Relaxed structures: P63/mmc Sr(0001) on P21/c MoO2(010)

7 cells of Sr(0001) on 4 of MoO2(010), with [1-540] along [100]; the film is strained by −0.3% and −2.4% in the plane and +0.2% along its normal. The learned potential PET-MAD placed the film on the substrate, for up to three pairs of terminations. DFT then relaxed up to 6 Å on each side of the interface, with the rest of the substrate held and the rest of the film rigid, and the same atoms of each slab alone.

The interface (Mo40O80Sr28), relaxed in r2SCAN+rVV10:
148
Lattice="11.0676 0 0 -5.3972 9.7422 0 0 0 38.4" pbc="T T F"
O 0.161 0.01 6.998
O 5.695 0.01 6.998
O -2.537 4.881 6.998
O 2.996 4.881 6.998
O -0.855 2.703 7.292
O 4.679 2.703 7.292
O -3.553 7.574 7.292
O 1.98 7.574 7.292
Mo 4.905 1.095 8.345
Mo 10.439 1.095 8.345
Mo 2.207 5.966 8.345
Mo 7.741 5.966 8.345
Mo -1.967 3.765 8.441
Mo 3.567 3.765 8.441
Mo -4.665 8.637 8.441
Mo 0.868 8.637 8.441
O 3.235 1.939 9.21
O 8.769 1.939 9.21
O 0.536 6.81 9.21
O 6.07 6.81 9.21
O 1.826 4.236 9.275
O 7.36 4.236 9.275
O -0.872 9.107 9.275
O 4.662 9.107 9.275
O 0.453 1.832 9.668
O 5.986 1.832 9.668
O -0.8 4.432 9.739
O 4.734 4.432 9.739
O -2.246 6.703 9.668
O 3.288 6.703 9.668
O -3.498 9.303 9.739
O 2.036 9.303 9.739
Mo 2.061 1.383 10.761
Mo 7.594 1.383 10.761
Mo 0.754 3.479 10.821
Mo 6.288 3.479 10.821
Mo -0.638 6.254 10.761
Mo 4.896 6.254 10.761
Mo -1.944 8.35 10.821
Mo 3.589 8.35 10.821
O 3.636 0.44 11.702
O 9.169 0.44 11.702
O 0.937 5.311 11.702
O 6.471 5.311 11.702
O 2.386 3.035 11.815
O 7.92 3.035 11.815
O -0.313 7.906 11.815
O 5.221 7.906 11.815
O 0.956 0.585 12.122
O 6.49 0.585 12.122
O -1.742 5.456 12.122
O 3.792 5.456 12.122
O -0.492 2.874 12.209
O 5.042 2.874 12.209
O -3.191 7.745 12.209
O 2.343 7.745 12.209
Mo 4.865 1.039 13.163
Mo 10.399 1.039 13.163
Mo -2.03 3.832 13.239
Mo 3.504 3.832 13.239
Mo 2.166 5.91 13.163
Mo 7.7 5.91 13.163
Mo -4.728 8.703 13.239
Mo 0.806 8.703 13.239
O 3.333 1.994 14.128
O 0.62 6.858 14.134
O 8.844 1.984 14.192
O 1.857 4.27 14.241
O 6.145 6.856 14.201
O -0.846 9.138 14.24
O 7.419 4.279 14.284
O 4.726 9.144 14.3
O 0.42 1.87 14.528
O 6.005 1.811 14.608
O -2.289 6.729 14.55
O 3.301 6.676 14.619
O -3.494 9.304 14.647
O -0.806 4.436 14.654
O 4.739 4.406 14.739
O 2.042 9.262 14.747
Mo 2.052 1.418 15.507
Mo -0.654 6.282 15.523
Mo 7.632 1.381 15.625
Mo 0.739 3.486 15.62
Mo 4.941 6.25 15.643
Mo -1.958 8.354 15.629
Mo 6.365 3.473 15.676
Mo 3.668 8.324 15.691
O 3.566 0.471 16.547
O 0.871 5.34 16.547
O 9.168 0.392 16.685
O 2.365 2.999 16.698
O 6.487 5.292 16.688
O -0.315 7.881 16.684
O 7.977 2.976 16.819
O 0.922 0.672 16.913
O 5.248 7.803 16.907
O -1.769 5.537 16.978
O 5.145 2.892 17.167
O -0.399 2.999 17.189
O 6.499 0.623 17.285
O 3.787 5.458 17.295
O 2.492 7.732 17.267
O -3.061 7.878 17.25
Mo 4.679 1.122 17.918
Mo 10.361 1.149 17.928
Mo 1.959 5.953 17.945
Mo 3.513 3.613 18.049
Mo 7.68 5.989 17.998
Mo 0.81 8.491 18.049
Mo -4.676 8.954 18.145
Mo -2.027 4.009 18.151
O 9.351 2.219 19.302
O 7.381 4.306 19.264
O 4.744 9.348 19.308
O 4.358 2.38 19.44
O 6.791 7.146 19.437
O -0.058 9.682 19.419
O 2.65 4.81 19.505
O 1.498 7.206 19.454
Sr 4.238 7.093 19.578
Sr 6.983 1.96 19.796
Sr -2.139 8.705 20.261
Sr 0.457 5.541 20.786
Sr -0.494 1.098 21.112
Sr 7.278 5.521 21.241
Sr 3.337 3.259 21.318
Sr 2.426 7.699 24.138
Sr 4.601 0.714 24.476
Sr 8.474 2.211 24.547
Sr -4.681 9.001 24.543
Sr -1.577 6.327 24.65
Sr 5.327 4.885 24.734
Sr 1.345 3.469 24.762
Sr 7.024 0.282 28.138
Sr -0.072 1.674 28.138
Sr 3.9 3.066 28.138
Sr 7.873 4.457 28.138
Sr 0.777 5.849 28.138
Sr 4.75 7.241 28.138
Sr -2.346 8.633 28.138
Sr 4.619 0.741 31.595
Sr 8.591 2.133 31.595
Sr 1.496 3.525 31.595
Sr 5.468 4.916 31.595
Sr -1.627 6.308 31.595
Sr 2.345 7.7 31.595
Sr -4.751 9.091 31.595

The strained slab of P63/mmc Sr(0001) alone (Sr28), relaxed in r2SCAN+rVV10:
28
Lattice="11.0676 0 0 -5.3972 9.7422 0 0 0 24" pbc="T T F"
Sr 6.778 0.837 6.775
Sr -0.319 2.229 6.779
Sr 3.653 3.619 6.786
Sr 7.626 5.013 6.78
Sr 0.528 6.404 6.782
Sr 4.502 7.795 6.783
Sr -2.593 9.188 6.777
Sr 4.352 1.28 10.24
Sr 8.323 2.674 10.239
Sr 1.228 4.066 10.245
Sr 5.201 5.457 10.245
Sr -1.896 6.848 10.243
Sr 2.076 8.241 10.241
Sr -5.018 9.634 10.242
Sr 6.799 0.853 13.768
Sr -0.296 2.245 13.768
Sr 3.676 3.636 13.768
Sr 7.648 5.028 13.768
Sr 0.553 6.42 13.768
Sr 4.525 7.811 13.768
Sr -2.57 9.203 13.768
Sr 4.394 1.312 17.225
Sr 8.367 2.703 17.225
Sr 1.271 4.095 17.225
Sr 5.244 5.487 17.225
Sr -1.852 6.878 17.225
Sr 2.12 8.27 17.225
Sr -4.975 9.662 17.225
